Relaxed structures from a DFT study of one Na atom on free-standing monolayer 1T-SnS2 with one S vacancy in the upper face

They can include metastable forms and reference structures, such as a clean host or a free molecule. Learned potentials proposed many of the starting structures, and made any amorphous part.

A slab (NaS31Sn16, net moment 1 μB), relaxed in r2SCAN+rVV10:
48
Lattice="14.6204 0 0 -7.3102 12.6617 0 0 0 17" pbc="T T F"
S 7.253 8.207 6.048
S -0.049 2.283 6.147
S 5.412 11.524 6.142
S -5.564 11.551 6.104
S 5.425 5.177 6.25
S 9.136 5.169 6.24
S -1.919 5.277 6.243
S -3.724 8.418 6.177
S 3.598 8.422 6.226
S -0.068 8.451 6.211
S -1.898 11.587 6.21
S 1.765 11.602 6.25
S 3.577 2.08 6.273
S 7.29 2.079 6.29
S 1.772 5.274 6.258
S 11.051 2.009 6.439
Sn 7.221 10.319 7.288
Sn 1.644 1.069 7.629
Sn 9.103 7.317 7.636
Sn -3.742 10.518 7.617
Sn 5.42 1.013 7.685
Sn -0.103 4.239 7.691
Sn 3.572 4.203 7.706
Sn 7.304 4.183 7.703
Sn 5.402 7.32 7.662
Sn -1.89 7.379 7.677
Sn 1.762 7.384 7.689
Sn -0.055 10.528 7.688
Sn 3.615 10.55 7.686
Sn 9.141 1.008 7.79
Sn 10.952 4.168 7.781
Sn 12.933 0.982 7.976
S 5.535 9.506 9.05
S 8.961 9.554 9.005
S 7.26 6.311 9.124
S -1.93 9.491 9.125
S 1.778 9.469 9.15
S 5.412 3.135 9.189
S 1.778 3.227 9.233
S 9.074 3.153 9.231
S -0.058 6.34 9.153
S 3.625 6.311 9.17
S 10.874 6.359 9.164
S -3.704 12.585 9.167
S -0.093 12.632 9.171
S -1.853 3.33 9.307
S 3.509 12.513 9.289
Na 3.584 2.035 10.952

A slab (NaS31Sn16, net moment 1 μB), relaxed in r2SCAN+rVV10:
48
Lattice="14.6204 0 0 -7.3102 12.6617 0 0 0 17" pbc="T T F"
S 3.839 2.283 6.049
S 0.044 2.224 6.146
S -5.468 11.712 6.1
S 7.413 2.17 6.246
S 1.825 5.343 6.229
S -3.663 8.517 6.208
S -0.034 8.503 6.212
S 5.318 11.57 6.154
S -1.832 11.684 6.177
S 1.791 11.692 6.249
S -1.849 5.338 6.255
S 9.164 5.306 6.292
S 5.547 5.375 6.251
S 3.636 8.498 6.26
S 7.305 8.51 6.256
S 11.112 2.087 6.46
Sn 1.99 1.259 7.287
Sn 5.533 1.125 7.638
Sn -3.661 10.649 7.614
Sn 7.218 10.683 7.598
Sn 7.348 4.249 7.708
Sn -0.01 4.263 7.691
Sn 3.678 4.328 7.666
Sn 1.804 7.449 7.691
Sn -1.826 7.451 7.69
Sn 5.461 7.467 7.704
Sn 9.154 7.462 7.679
Sn -0.016 10.614 7.679
Sn 3.597 10.638 7.698
Sn 9.184 1.098 7.791
Sn 11.018 4.246 7.8
Sn 12.94 0.979 8.011
S 3.52 0.13 9.002
S 1.855 3.121 9.054
S 5.483 3.224 9.128
S -1.869 9.594 9.125
S 7.243 0.069 9.169
S 9.123 3.234 9.24
S -3.671 6.437 9.174
S 0.008 6.396 9.153
S 3.667 6.373 9.173
S 7.31 6.414 9.186
S 1.8 9.546 9.156
S 5.423 9.515 9.226
S -5.441 9.585 9.155
S -1.763 3.388 9.304
S 3.497 12.601 9.321
Na 7.352 8.544 10.951

A slab (NaS31Sn16, net moment 1 μB), relaxed in r2SCAN+rVV10:
48
Lattice="14.6204 0 0 -7.3102 12.6617 0 0 0 17" pbc="T T F"
S 7.293 8.239 6.324
S -5.52 11.591 6.337
S -0.06 2.308 6.444
S 5.42 11.595 6.405
S 3.658 2.147 6.525
S 5.451 5.235 6.544
S 9.16 5.187 6.546
S -3.704 8.469 6.502
S -0.044 8.492 6.524
S 3.627 8.467 6.523
S 1.793 11.648 6.545
S -1.851 11.651 6.511
S 7.339 2.12 6.575
S -1.878 5.313 6.58
S 1.809 5.316 6.569
S 11.095 2.045 6.752
Sn 7.242 10.378 7.494
Sn 1.729 1.155 7.808
Sn 9.13 7.319 7.908
Sn -3.699 10.599 7.91
Sn 5.476 1.087 7.994
Sn 3.615 4.249 8.035
Sn 7.3 4.208 8.024
Sn -0.038 4.266 8.032
Sn -1.854 7.419 8.004
Sn 1.792 7.424 7.999
Sn 5.428 7.362 7.954
Sn -0.025 10.576 7.993
Sn 3.637 10.598 7.969
Sn 9.169 1.056 8.089
Sn 10.984 4.202 8.098
Sn 12.972 1.014 8.286
S 5.586 9.584 9.31
S 8.956 9.666 9.283
S 7.295 6.379 9.417
S -1.907 9.542 9.428
S 1.813 9.516 9.447
S -3.696 12.626 9.443
S 7.249 0.013 9.476
S 1.801 3.216 9.492
S 5.449 3.18 9.483
S 9.105 3.194 9.538
S -0.021 6.386 9.477
S 3.659 6.372 9.48
S 10.888 6.412 9.476
S -1.822 3.352 9.62
S 3.54 12.552 9.583
Na -6.152 12.071 10.676

A slab (NaS31Sn16, net moment 1 μB), relaxed in r2SCAN+rVV10:
48
Lattice="14.6204 0 0 -7.3102 12.6617 0 0 0 17" pbc="T T F"
Na 14.23 0.231 6.019
S 3.793 2.196 7.689
S 7.306 8.27 7.676
S -5.632 11.686 7.672
S 0.049 2.231 7.775
S 5.481 5.269 7.83
S -3.68 8.421 7.787
S 5.409 11.5 7.772
S -1.818 11.637 7.79
S 7.406 2.095 7.876
S 9.202 5.196 7.875
S -1.855 5.276 7.898
S 1.818 5.31 7.873
S 3.617 8.433 7.87
S -0.032 8.463 7.851
S 1.812 11.627 7.897
S 11.18 1.988 8.152
Sn 1.947 1.215 8.986
Sn 7.233 10.356 8.966
Sn -3.671 10.563 9.228
Sn 5.52 1.065 9.257
Sn 7.333 4.207 9.333
Sn 3.665 4.265 9.297
Sn 9.148 7.347 9.252
Sn -1.846 7.404 9.318
Sn 1.802 7.4 9.333
Sn 5.448 7.351 9.293
Sn -0.023 10.559 9.318
Sn 9.183 1.04 9.44
Sn 11.001 4.191 9.439
Sn -0.021 4.266 9.374
Sn 3.605 10.547 9.371
Sn 12.946 0.969 9.841
S 3.523 0.067 10.621
S 9.002 9.586 10.61
S 1.846 3.092 10.715
S 5.451 3.146 10.747
S 7.314 6.368 10.744
S 5.563 9.526 10.704
S 7.229 -0.001 10.794
S 3.66 6.327 10.799
S -0.001 6.387 10.81
S 10.921 6.403 10.793
S -1.887 9.534 10.756
S 1.778 9.471 10.809
S 9.131 3.172 10.872
S -1.794 3.369 10.981
S 3.501 12.528 10.981

A slab (NaS31Sn16, net moment 1 μB), relaxed in r2SCAN+rVV10:
48
Lattice="14.6204 0 0 -7.3102 12.6617 0 0 0 17" pbc="T T F"
Na 12.838 1.121 6.1
S 7.335 8.215 7.578
S -5.506 11.575 7.632
S 0.059 2.284 7.716
S -3.647 8.436 7.74
S 5.468 11.502 7.662
S 3.69 2.105 7.789
S 7.384 2.08 7.848
S 5.495 5.202 7.78
S 9.21 5.169 7.824
S -1.839 5.27 7.833
S 1.846 5.295 7.802
S 3.657 8.44 7.763
S 0.004 8.463 7.76
S -1.808 11.611 7.754
S 1.841 11.628 7.806
S 11.154 2.007 8.081
Sn 7.311 10.329 8.813
Sn 1.817 1.103 9.18
Sn 5.473 7.331 9.191
Sn 9.174 7.336 9.194
Sn -1.813 7.403 9.244
Sn 1.836 7.392 9.237
Sn 0.001 10.541 9.24
Sn -3.658 10.561 9.18
Sn 3.662 10.553 9.239
Sn 5.489 1.037 9.267
Sn 3.658 4.218 9.27
Sn 7.335 4.183 9.285
Sn 0.01 4.255 9.288
Sn 9.175 1.014 9.383
Sn 11.018 4.216 9.388
Sn 13.007 0.986 9.745
S 9.031 9.568 10.542
S 5.614 9.55 10.559
S 1.84 3.223 10.747
S 5.486 3.154 10.732
S 3.699 6.344 10.711
S 7.327 6.344 10.669
S -3.678 6.398 10.741
S 0.02 6.372 10.718
S -1.855 9.51 10.684
S 1.842 9.478 10.696
S -3.649 12.595 10.694
S -0.035 12.629 10.743
S 9.153 3.161 10.799
S -1.78 3.363 10.9
S 3.549 12.504 10.869

A slab (NaS31Sn16, net moment 1 μB), relaxed in r2SCAN+rVV10:
48
Lattice="14.6204 0 0 -7.3102 12.6617 0 0 0 17" pbc="T T F"
Na 14.461 0.265 6.054
S 7.315 8.229 7.649
S 5.47 11.512 7.722
S -5.551 11.595 7.694
S 0.041 2.307 7.794
S -3.66 8.46 7.804
S -0.009 8.474 7.832
S 3.647 8.453 7.835
S -1.831 11.621 7.816
S 3.645 2.109 7.887
S 7.358 2.096 7.895
S 5.472 5.213 7.851
S 9.19 5.184 7.868
S -1.834 5.291 7.893
S 1.83 5.305 7.887
S 1.83 11.626 7.856
S 11.142 2.019 8.086
Sn 7.28 10.331 8.903
Sn 9.163 7.337 9.248
Sn 1.772 1.13 9.32
Sn 5.48 1.053 9.33
Sn 7.326 4.192 9.341
Sn 5.457 7.338 9.264
Sn -1.827 7.409 9.31
Sn 1.822 7.408 9.315
Sn -3.649 10.566 9.26
Sn -0.003 10.56 9.299
Sn 3.637 10.562 9.311
Sn 9.187 1.042 9.401
Sn 3.644 4.229 9.353
Sn 11.007 4.197 9.409
Sn -0.004 4.286 9.38
Sn 12.981 1.011 9.707
S 5.587 9.552 10.641
S 9.021 9.591 10.598
S 7.315 6.354 10.73
S 5.478 3.166 10.8
S 9.138 3.174 10.847
S 1.827 3.258 10.848
S -3.69 6.392 10.785
S 0.003 6.396 10.802
S 3.688 6.359 10.789
S -1.859 9.519 10.753
S 1.826 9.494 10.77
S -3.654 12.597 10.766
S -0.028 12.651 10.785
S -1.794 3.362 10.946
S 3.545 12.523 10.906

A slab (NaS31Sn16, net moment 1 μB), relaxed in r2SCAN+rVV10:
48
Lattice="14.6204 0 0 -7.3102 12.6617 0 0 0 17" pbc="T T F"
S 3.852 2.171 6.094
S 7.355 8.242 6.098
S -5.496 11.613 6.122
S 5.509 5.262 6.226
S -3.618 8.373 6.224
S -1.749 11.608 6.224
S 0.036 2.07 6.335
S 7.394 2.068 6.314
S -1.793 5.22 6.323
S 9.217 5.226 6.315
S 1.886 5.276 6.251
S 0.024 8.428 6.274
S 3.686 8.392 6.255
S 1.893 11.604 6.325
S 5.535 11.596 6.342
S 10.918 2.136 6.386
Sn 2.027 1.171 7.361
Sn 7.307 10.321 7.368
Sn -3.624 10.534 7.62
Sn 5.554 1.036 7.697
Sn 0.091 4.176 7.711
Sn 3.704 4.233 7.709
Sn 7.303 4.225 7.7
Sn 5.496 7.337 7.713
Sn 9.19 7.335 7.699
Sn -1.79 7.361 7.748
Sn 1.854 7.371 7.728
Sn 0.041 10.531 7.749
Sn 3.738 10.496 7.718
Sn 9.227 1.03 7.79
Sn 11.031 4.154 7.788
Na 12.83 1.034 7.998
S 3.558 0.037 9.04
S 9.057 9.564 9.042
S 1.927 3.071 9.135
S 5.612 9.456 9.141
S 5.477 3.133 9.177
S 0.063 6.317 9.195
S 3.697 6.304 9.197
S -3.654 6.36 9.204
S 7.336 6.351 9.18
S 1.868 9.447 9.198
S -1.824 9.495 9.175
S -0.027 12.645 9.204
S 9.183 3.14 9.379
S -1.854 3.354 9.483
S 3.473 12.587 9.489
Sn 11.053 2.062 10.906

A slab (NaS31Sn16, net moment 1 μB), relaxed in r2SCAN+rVV10:
48
Lattice="14.6204 0 0 -7.3102 12.6617 0 0 0 17" pbc="T T F"
S 7.311 8.229 6.202
S 5.499 11.598 6.241
S 0.005 2.28 6.344
S -5.455 11.554 6.272
S 7.273 2.102 6.447
S 10.964 2.118 6.417
S 5.435 5.187 6.442
S 9.145 5.191 6.39
S -1.835 5.295 6.432
S -3.663 8.448 6.383
S 0.01 8.473 6.384
S 3.671 8.451 6.372
S -1.821 11.642 6.414
S 1.823 11.625 6.373
S 1.848 5.287 6.456
S 3.517 2.029 6.622
Sn 7.325 10.363 7.388
Sn 12.833 1.119 7.804
Sn 5.46 7.341 7.817
Sn 9.161 7.304 7.782
Sn -3.654 10.577 7.817
Sn 3.675 10.581 7.792
Sn 9.145 1.051 7.88
Sn 7.297 4.189 7.898
Sn 10.981 4.22 7.901
Sn 0.005 4.255 7.916
Sn -1.817 7.4 7.857
Sn 1.829 7.405 7.87
Sn 0.007 10.557 7.853
Sn 5.458 1.055 7.952
Sn 3.612 4.202 7.982
Sn 1.593 1.031 8.061
S 5.631 9.609 9.153
S 9.021 9.575 9.191
S -0.011 6.378 9.347
S 7.319 6.361 9.289
S 10.928 6.358 9.332
S -1.845 9.491 9.3
S 1.87 9.526 9.301
S 3.665 12.613 9.316
S 0.031 12.654 9.345
S -1.833 3.23 9.391
S 5.49 3.174 9.416
S 9.145 3.166 9.354
S 3.697 6.395 9.361
S 1.797 3.333 9.487
S -3.524 12.503 9.472
Na -5.821 11.808 10.798

A slab (NaS31Sn16, net moment 1 μB), relaxed in r2SCAN+rVV10:
48
Lattice="14.6204 0 0 -7.3102 12.6617 0 0 0 17" pbc="T T F"
S 7.306 8.143 5.99
S -5.521 11.488 6.043
S 0.006 2.166 6.076
S -3.687 8.368 6.136
S 5.458 11.464 6.088
S 3.642 2.032 6.244
S 5.479 5.124 6.207
S 9.167 5.099 6.23
S -1.879 5.203 6.205
S 1.854 5.214 6.19
S -0.018 8.38 6.163
S 3.663 8.366 6.157
S -1.833 11.538 6.176
S 1.819 11.545 6.212
S 7.348 2.005 6.281
S 11.119 1.953 6.445
Sn 7.274 10.254 7.228
Sn 1.739 0.985 7.578
Sn -0.013 4.141 7.559
Sn -1.863 7.333 7.606
Sn 1.841 7.331 7.604
Sn 5.463 7.259 7.608
Sn 9.14 7.259 7.599
Sn -3.688 10.491 7.589
Sn -0.008 10.475 7.644
Sn 3.663 10.487 7.636
Sn 5.465 0.956 7.704
Sn 3.654 4.142 7.691
Sn 7.318 4.1 7.713
Sn 9.186 0.944 7.778
Sn 10.978 4.116 7.759
Sn 13.002 0.865 7.936
S 5.586 9.447 8.991
S 9.004 9.49 8.953
S 0.001 6.278 9.067
S 3.668 6.267 9.121
S 7.306 6.264 9.094
S 10.932 6.302 9.128
S -1.874 9.417 9.079
S 1.829 9.39 9.09
S -3.684 12.515 9.118
S 5.46 3.082 9.172
S 9.137 3.09 9.225
S 1.798 3.168 9.166
S -0.037 12.551 9.158
S -1.774 3.27 9.264
S 3.557 12.429 9.258
Na 0.076 4.352 11.01
